Relaxed structures: amorphous Y63Sc21Zr9Hf7 oxide

A learned potential made each cell by melting and quenching, and DFT then relaxed it at 0 K.

A cell of the glass, with its volume free (Hf3O60Sc8Y24Zr3), relaxed in r2SCAN+rVV10:
98
Lattice="11.1431 0 0 0 11.1431 0 0 0 11.1431" pbc="T T T"
Y 7.16 6.28 0.012
O 0.406 10.197 0.042
Sc 9.933 3.521 0.084
O 2.935 2.353 0.416
O 7.572 8.357 0.432
Zr 10.483 0.612 0.62
Sc 4.74 3.401 0.669
O 9.11 5.31 0.759
O 10.449 7.754 0.807
Y 2.283 5.353 1.107
Y 1.745 8.621 1.051
O 8.709 2.281 1.18
Sc 7.128 0.773 1.393
O 6.114 5.006 1.419
O 8.995 10.834 1.764
O 5.905 2.245 2.011
O 3.154 7.086 2.14
O 0.093 1.606 2.224
Hf 10.14 6.356 2.245
O 3.6 4.107 2.372
Y 7.928 9.035 2.456
Y 2.183 2.316 2.551
Y 7.544 3.789 2.634
O 0.741 5.69 2.897
O 6.324 10.572 2.882
Y 4.987 5.888 3.145
O 1.036 8.917 3.122
O 3.233 0.585 3.166
O 6.466 7.661 3.447
O 9.271 4.976 3.466
O 9.388 7.72 3.479
Y 9.587 0.905 3.743
Y 5.294 1.323 3.935
Sc 2.148 10.369 4.143
O 7.578 1.992 4.233
O 6.627 4.903 4.239
Y 2.095 7.139 4.185
Sc 5.611 9.24 4.411
O 3.66 8.918 4.565
O 0.237 11.025 4.592
O 1.617 3.067 4.734
Sc 10.513 9.088 4.714
O 8.753 10.204 4.704
Y 10.944 4.369 4.839
O 3.723 5.91 4.855
Y 7.899 6.495 5.029
O 10.103 2.347 5.278
O 4.497 2.546 5.585
O 5.521 10.966 5.614
O 1.202 8.65 5.731
O 1.089 5.856 5.844
O 2.74 0.143 5.924
Sc 8.185 2.798 6.01
Y 0.864 1.37 6.147
Y 3.017 4.337 6.066
O 9.13 4.648 6.132
O 9.795 7.756 6.12
O 6.628 8.471 6.084
Y 7.524 10.568 6.65
Y 3.323 9.202 6.758
Zr 4.278 1.15 7.063
O 7.153 6.023 7.099
Hf 0.296 7.308 7.144
O 8.614 1.277 7.365
O 7.157 3.509 7.701
O 3.559 5.535 7.809
O 0.218 0.078 7.901
O 0.7 2.764 7.864
O 5.917 0.582 8.123
Hf 8.713 5.009 8.055
Zr 6.672 7.684 8.059
O 2.053 8.067 8.097
O 3.664 2.746 8.159
O 10.681 5.687 8.161
O 4.836 8.58 8.299
O 3.284 10.886 8.374
O 7.665 9.378 8.539
Sc 10.345 1.594 8.642
Y 5.249 4.376 8.602
O 10.766 8.373 8.963
Y 1.347 9.916 9.198
Y 7.342 1.786 9.334
O 9.151 3.465 9.41
O 8.434 6.634 9.351
Y 3.483 6.977 9.441
O 5.723 6.443 9.532
Y 2 3.159 9.718
Y 4.9 10.306 9.753
O 9.194 0.383 10.083
Y 10.798 6.447 10.205
Y 9.099 9.249 10.165
O 6.059 3.282 10.286
O 0.102 2.01 10.486
O 3.593 4.782 10.522
O 3.202 9.275 10.661
O 1.706 6.962 10.788
O 6.389 0.323 10.853
O 0.54 4.54 11.093

A cell of the glass, with its volume free (Hf2O60Sc8Y24Zr4), relaxed in r2SCAN+rVV10:
98
Lattice="10.9046 0 0 0 10.9046 0 0 0 10.9046" pbc="T T T"
O 7.357 2.828 0.191
O 5.151 0.439 0.347
O 8.011 0.034 0.372
O 4.066 5.836 0.441
O 10.355 2.148 0.549
O 1.37 5.224 0.513
O 6.451 8.465 0.609
O 2.147 0.583 0.748
O 3.547 8.604 0.748
O 3.894 3.018 0.785
O 6.749 5.751 0.907
O 9.03 8.352 1.069
Y 0.119 6.931 1.288
O 0.781 9.276 1.35
Sc 8.686 1.794 1.532
Sc 5.176 7.061 1.538
Sc 0.721 1.33 2.015
Hf 7.532 9.517 2.053
Y 2.787 4.672 2.176
O 9.816 0.268 2.374
Y 4.91 1.656 2.378
Sc 7.71 4.878 2.542
O 9.479 5.97 2.518
O 6.983 0.492 2.8
O 0.98 3.164 2.753
O 1.663 6.702 2.947
O 8.846 3.186 3.014
O 6.31 3.379 2.974
Y 2.293 9.309 3.04
O 4.56 5.828 3.122
O 5.984 8.556 3.121
O 3.843 10.83 3.381
O 3.466 2.986 3.52
O 1.156 0.272 3.779
O 8.512 9.267 3.874
Sc 7.444 2.054 4.231
O 7.341 5.9 4.284
Y 9.239 7.204 4.342
O 0.228 8.595 4.354
Zr 10.177 10.477 4.389
Y 10.72 3.552 4.466
O 5.42 1.66 4.629
Y 4.965 3.969 4.723
Y 5.256 7.168 4.695
Y 5.669 10.344 4.679
O 9.582 1.593 4.847
O 3.185 8.238 4.896
Y 2.878 1.388 4.993
Zr 1.57 6.827 5.033
O 10.736 5.7 5.263
O 2.742 5.314 5.59
O 7.119 3.15 5.878
O 7.241 0.323 6.033
O 1.242 2.641 6.156
O 4.193 0.099 6.303
O 5.445 5.681 6.278
O 5.692 8.639 6.253
Y 7.582 5.206 6.425
O 3.987 2.895 6.456
O 8.688 7.197 6.573
O 9.699 10.356 6.601
O 1.502 10.394 6.72
Y 8.973 1.678 6.92
O 1.09 7.624 6.991
Y 3.294 9.196 6.969
Y 5.651 1.605 7.074
Sc 2.658 4.116 7.238
O 9.297 4.241 7.288
Y 7.624 9.187 7.333
Y 10.44 6.099 7.735
Sc 0.058 9.248 7.711
Y 1.129 1.233 7.943
Sc 5.283 6.463 8.078
O 7.508 2.033 8.429
O 1.25 5.012 8.489
O 10.273 2.239 8.695
O 4.026 5.011 8.705
O 3.836 7.833 8.684
O 6.346 10.57 8.683
O 6.869 5.177 8.846
O 6.553 7.842 8.866
O 9.282 8.711 8.998
O 2.233 2.578 9.197
O 5.098 2.275 9.295
Y 8.506 3.758 9.342
O 0.573 10.424 9.343
O 3.294 10.546 9.292
Y 2.559 6.314 9.792
O 9.691 5.523 9.956
Y 5.13 9.225 9.954
Zr 6.706 1.095 10.061
O 1.021 7.861 10.081
Y 0.546 3.661 10.186
Zr 3.515 1.486 10.343
Y 7.956 7.091 10.344
Y 5.371 4.29 10.478
Hf 2.03 9.523 10.66
Y 9.907 9.964 10.802

A cell of the glass, with its volume free (Hf3O60Sc8Y24Zr3), relaxed in r2SCAN+rVV10:
98
Lattice="11.0167 0 0 0 11.0167 0 0 0 11.0167" pbc="T T T"
O 7.488 1.235 0.034
O 1.624 7.173 0.115
O 10.989 3.969 0.175
Y 7.937 5.821 0.628
O 5.064 2.325 0.759
Y 3.007 9.102 0.839
O 5.771 5.414 1.045
Y 11.009 10.685 1.133
O 2.839 3.816 1.257
O 8.274 3.775 1.284
O 4.213 10.929 1.307
O 1.496 1.48 1.447
Y 7.807 9.31 1.429
Y 0.918 5.582 1.455
O 9.877 6.268 1.833
O 9.833 1.399 2.024
Y 6.827 2.272 1.997
Sc 3.471 1.958 2.063
O 7.252 7.4 2.121
O 1.407 9.373 2.384
O 9.634 9.6 2.562
O 7.063 0.006 2.687
O 4.056 8.341 2.888
Y 5.41 6.415 2.994
Hf 0.364 2.123 3.129
O 0.354 4.133 3.082
Y 9.17 4.409 3.225
O 5.04 1.736 3.432
O 1.393 6.662 3.496
Y 5.028 10.496 3.495
Y 10.037 7.722 3.664
Y 8.969 0.272 3.82
O 2.379 2.45 3.842
O 6.853 4.242 3.867
Zr 2.261 8.54 3.953
O 0.226 0.503 4.334
O 9.497 2.578 4.369
O 4.013 5.184 4.434
Y 1.883 4.661 4.634
O 9.17 6.005 4.651
O 3.139 10.389 4.735
Y 4.951 3.274 5.019
O 8.675 9.071 4.994
O 6.155 6.967 5.058
O 0.477 8.532 5.35
Sc 7.446 5.426 5.525
O 5.799 10.043 5.557
Y 1.908 1.141 5.655
O 3.103 7.959 5.791
O 0.549 3.255 5.909
O 8.686 0.748 5.952
Sc 7.15 8.364 6.132
Hf 9.777 2.462 6.52
Y 10.031 9.991 6.463
O 3.153 2.89 6.565
O 5.86 4.637 6.625
Y 4.451 6.318 6.649
Sc 4.006 9.574 6.616
O 5.734 2.072 6.701
O 2.14 5.672 6.657
O 8.418 4.062 6.763
Y 6.832 0.3 7.027
Zr 1.282 7.549 7.004
O 0.065 0.887 7.132
O 7.94 6.716 7.181
O 2.894 0.071 7.375
O 5.426 8.282 7.421
O 8.125 9.647 7.764
Y 1.472 3.977 7.933
Hf 6.765 3.401 8.01
Sc 4.026 1.754 8.053
O 0.165 9.129 8.1
O 0.046 6.392 8.249
O 8.089 1.812 8.325
Zr 9.17 5.555 8.298
O 2.671 8.051 8.29
O 10.33 3.634 8.369
O 5.286 0.226 8.761
Y 1.176 0.112 8.897
O 4.862 5.99 8.952
O 2.267 2.064 9.219
O 5.204 2.979 9.156
Y 6.137 7.842 9.372
O 7.821 4.435 9.502
Y 8.527 10.817 9.64
Sc 3.097 6.751 9.709
O 2.472 4.739 9.803
O 8.796 6.873 9.879
Y 10.881 8.013 10.004
O 10.458 0.933 10.141
Y 9.253 2.793 10.447
O 4.379 7.973 10.649
O 6.723 9.701 10.565
O 1.361 9.835 10.604
Sc 5.587 0.477 10.728
Y 4.542 4.267 10.749
Sc 1.588 2.953 10.933
O 9.527 9.428 10.955

A cell of the glass, with its volume free (Hf3O62Sc8Y24Zr4), relaxed in r2SCAN+rVV10:
101
Lattice="11.1563 0 0 0 11.1563 0 0 0 11.1563" pbc="T T T"
O 7.625 9.034 0.022
O 10.981 4.254 0.103
Sc 4.626 6.417 0.091
O 5.118 8.521 0.141
O 3.658 4.731 0.179
O 6.369 0.93 0.439
Y 8.42 0.101 0.68
Y 8.634 3.698 0.653
O 10.514 8.054 0.731
Sc 0.207 9.962 1.043
O 3.629 0.174 1.088
Y 1.73 5.352 1.153
Y 3.13 8.89 1.276
O 0.59 1.159 1.394
Sc 2.492 1.817 1.678
Sc 6.532 8.379 1.664
Hf 9.477 6.647 1.847
O 5.724 6.483 1.864
Zr 5.465 0.181 2.057
O 8.593 2.094 2.196
O 9.944 10.759 2.326
O 2.681 3.733 2.436
O 7.218 10.33 2.377
O 2.913 6.85 2.455
O 1.416 9.385 2.551
O 4.896 9.374 2.65
O 8.63 5.031 2.694
O 0.015 6.335 2.844
O 8.242 7.813 2.822
Sc 10.436 1.611 2.987
O 11.119 3.488 3.195
Y 4.242 5.278 3.3
O 5.512 1.331 3.642
O 2.708 1.345 3.691
Y 7.398 2.445 3.983
Y 8.837 9.791 3.964
O 5.898 4.096 4.115
Y 1.586 7.433 4.057
Sc 1.669 3.235 4.198
Y 1.427 10.714 4.376
Y 10.333 5.03 4.614
O 2.362 5.225 4.613
Y 7.209 5.732 4.6
Y 5.12 8.933 4.746
O 0.25 1.353 4.804
O 8.313 0.643 4.895
O 2.905 9.067 4.949
O 10.958 9.118 4.856
O 5.133 6.721 5.005
O 8.497 3.936 5.253
O 7.204 9.139 5.289
Y 4.096 1.541 5.416
O 9.06 6.969 5.693
O 0.516 6.537 5.907
O 2.559 2.953 6.078
O 0.087 3.729 6.106
O 5.027 10.844 6.063
O 2.296 0.39 6.33
Hf 10.656 8.105 6.552
Y 7.207 11.04 6.7
Y 1.938 5.064 6.81
Hf 0.952 1.924 6.935
O 6.867 5.961 6.948
Sc 7.654 7.907 6.864
Sc 8.989 2.959 6.97
Y 3.226 9.688 7.049
Zr 4.835 6.461 7.194
O 9.138 9.435 7.214
O 3.03 7.379 7.32
O 5.646 8.483 7.335
O 10.174 1.381 7.448
O 7.246 2.013 7.363
O 0.941 9.26 7.54
O 4.037 4.7 7.569
O 9.089 4.359 8.369
Y 10.625 10.663 8.425
O 1.042 3.345 8.535
O 1.215 0.757 8.829
O 10.622 7.46 8.825
O 7.731 7.74 8.914
O 6.78 10.71 8.942
O 4.414 1.863 9.112
Y 7.358 5.493 9.129
O 1.731 5.716 9.085
O 3.912 9.607 9.135
Y 10.826 5.217 9.295
O 5.34 6.583 9.335
Y 1.887 7.886 9.275
Zr 5.931 8.943 9.44
Y 6.525 1.824 9.513
Y 3.249 3.743 9.462
Y 3.08 0.323 10.029
Zr 9.253 8.219 10.255
Y 0.213 2.153 10.404
O 6.916 3.839 10.441
O 9.976 10.197 10.447
O 9.151 1.877 10.626
O 1.687 9.754 10.839
O 2.335 2.303 10.904
O 8.87 6.144 10.986
O 2.693 7.159 11.135

A cell of the glass, with its volume free (Hf3O60Sc8Y24Zr3), relaxed in r2SCAN+rVV10:
98
Lattice="10.9582 0 0 0 10.9582 0 0 0 10.9582" pbc="T T T"
O 4.033 10.526 0.195
O 6.623 7.298 0.45
Hf 1.928 9.317 0.366
O 4.268 2.538 0.508
Y 0.03 6.483 0.544
Y 2.822 4.309 0.742
Y 10.605 0.826 0.758
Y 5.996 0.96 0.819
Sc 5.768 5.517 0.788
Sc 2.924 1.133 1.003
Y 5.06 8.723 1.045
Sc 7.93 3.506 1.191
O 9.577 4.893 1.407
Hf 7.97 8.985 1.45
O 1.462 2.454 1.473
O 9.583 7.772 1.676
O 9.431 2.291 1.813
O 1.33 8.034 1.857
O 1.225 10.584 1.996
O 1.359 5.302 2.095
O 9.323 10.4 2.111
O 4.2 5.39 2.265
O 6.336 10.209 2.284
O 6.918 4.933 2.371
O 6.875 2.073 2.499
Y 10.949 3.667 2.646
O 3.87 0.813 2.768
O 7.247 7.913 2.987
O 4.24 8.268 2.956
Sc 10.796 9.005 3.021
Y 8.73 6.177 3.066
Y 2.592 6.805 3.174
Sc 8.63 1.252 3.463
Y 5.058 2.663 3.706
Y 1.743 0.72 3.939
Y 5.659 6.367 3.882
O 10.687 1.746 4.008
Y 5.041 10.042 4.119
O 9.842 7.709 4.323
O 10.066 4.78 4.407
O 0.494 9.958 4.7
O 3.006 2.622 4.761
O 1.423 7.229 4.894
O 8.414 10.649 4.946
O 8.185 2.527 5.014
O 5.424 4.303 5.049
O 7.508 6.24 5.011
O 5.322 1.082 5.33
O 4.003 6.597 5.314
O 3.157 10.424 5.252
Sc 10.829 6.262 5.622
Y 8.112 8.312 5.552
O 5.881 8.521 5.593
Y 10.515 2.918 5.883
Y 3.256 4.565 6.017
Y 7.528 4.396 6.133
Sc 10.172 10.645 6.106
Y 2.052 8.786 6.292
Y 7.218 1.052 6.423
O 1.263 1.336 6.379
O 1.032 4.563 6.391
Zr 3.434 1.302 6.461
O 9.491 7.036 6.966
Hf 5.185 7.199 7.053
O 9.54 1.272 7.192
O 9.383 4.12 7.417
O 8.857 9.516 7.383
O 3.853 2.969 7.492
O 0.46 9.721 7.539
O 6.924 2.86 7.697
O 6.496 5.693 7.714
O 3.909 5.664 7.832
O 1.13 7.005 7.827
O 3.65 8.298 7.801
O 3.114 0.189 8.102
O 6.398 0.105 8.267
Y 0.823 0.8 8.538
Y 0.273 4.815 8.504
Zr 10.402 8.099 8.463
O 6.27 8.247 8.491
Y 5.318 4.054 8.791
Y 8.782 2.548 8.956
Y 4.662 9.881 8.984
Sc 2.858 6.712 9.196
Zr 8.003 10.15 9.162
O 0.06 2.75 9.321
Y 7.659 6.618 9.429
O 9.891 6.196 9.558
O 9.567 0.356 9.768
O 8.84 8.498 9.954
O 1.61 5.43 10.202
O 0.671 8.368 10.202
O 7.045 4.67 10.432
O 4.299 5.33 10.381
O 1.493 0.211 10.532
O 3.442 8.132 10.589
O 7.514 2.081 10.726
O 6.783 9.959 10.828

A cell of the glass, with its volume free (Hf2O60Sc8Y24Zr4), relaxed in r2SCAN+rVV10:
98
Lattice="11.063 0 0 0 11.063 0 0 0 11.063" pbc="T T T"
O 0.475 3.603 0.072
O 6.497 0.699 0.158
O 5.578 6.821 0.167
O 9.779 10.654 0.247
O 3.725 9.996 0.517
O 1.646 1.291 0.603
Y 7.654 7.137 0.623
O 8.69 1.98 0.933
O 9.097 5.398 1.214
Sc 4.308 5.506 1.213
Sc 2.626 8.374 1.2
Zr 7.983 11.058 1.289
Y 10.963 9.518 1.737
O 9.253 8.169 1.926
Y 3.314 0.598 2.039
Y 7.71 3.587 2.248
O 5.749 4.561 2.193
Y 1.042 3.255 2.331
O 0.83 7.44 2.292
O 2.864 4.588 2.366
O 3.75 7.165 2.408
O 5.039 1.765 2.633
Zr 10.042 6.399 2.707
O 1.743 10.063 2.718
O 6.819 10.136 2.855
O 9.426 10.703 2.928
O 6.973 7.374 2.966
O 0.333 5.054 3.409
O 2.484 2.108 3.519
Y 5.121 8.41 3.57
Sc 8.362 8.948 3.598
O 4.115 10.337 3.598
Y 4.371 3.508 3.691
O 8.651 4.876 3.73
O 7.566 2.128 3.851
Y 2.131 6.278 3.897
O 10.884 2.55 4.165
Y 5.762 0.537 4.257
O 9.378 7.279 4.417
Sc 2.337 9.895 4.595
Y 9.321 0.899 4.76
Y 7.264 6.217 4.861
O 3.157 8.066 4.891
O 5.987 4.506 5.238
Y 10.166 4.517 5.293
O 2.854 4.561 5.363
O 8.774 9.644 5.446
Y 1.67 2.356 5.558
O 6.022 7.941 5.605
O 4.85 2.201 5.661
Sc 6.981 2.709 5.828
O 0.715 9.367 5.753
O 7.322 0.732 5.948
O 0.548 6.312 5.909
O 2.436 0.374 6.143
O 4.907 10.292 6.223
O 10.838 0.939 6.406
O 8.867 3.016 6.382
Y 10.037 8.014 6.409
O 8.661 5.853 6.663
O 0.387 3.614 6.929
Y 4.547 4.347 6.932
Y 4.098 8.345 6.879
Y 7.016 9.825 6.871
Sc 1.569 5.254 7.199
Hf 0.946 10.626 7.324
Y 4.279 0.93 7.467
Sc 10.121 2.263 7.73
O 2.987 3.069 7.778
O 3.244 6.391 7.81
O 6.455 3.142 7.884
O 5.85 5.701 8.109
O 8.363 8.62 8.069
Zr 7.711 4.906 8.172
O 10.919 9.189 8.279
O 2.536 9.715 8.402
O 6.168 0.116 8.52
O 5.133 8.363 8.812
O 0.665 5.78 8.892
O 9.15 0.721 8.971
O 0.882 1.026 8.982
O 9.14 3.457 9.19
Y 1.267 7.814 9.403
Y 7.293 1.733 9.451
Hf 4.581 6.522 9.515
Zr 9.315 9.325 9.628
O 3.759 1.1 9.694
O 8.053 5.854 9.819
Y 2.582 2.986 9.927
Sc 2.266 10.903 10.199
Y 10.171 5.204 10.297
Y 5.499 10.008 10.258
O 3.994 4.625 10.374
O 10.112 7.653 10.379
Y 10.515 1.608 10.719
O 2.936 7.17 10.692
O 1.221 9.321 11.019
O 7.551 9.307 10.962
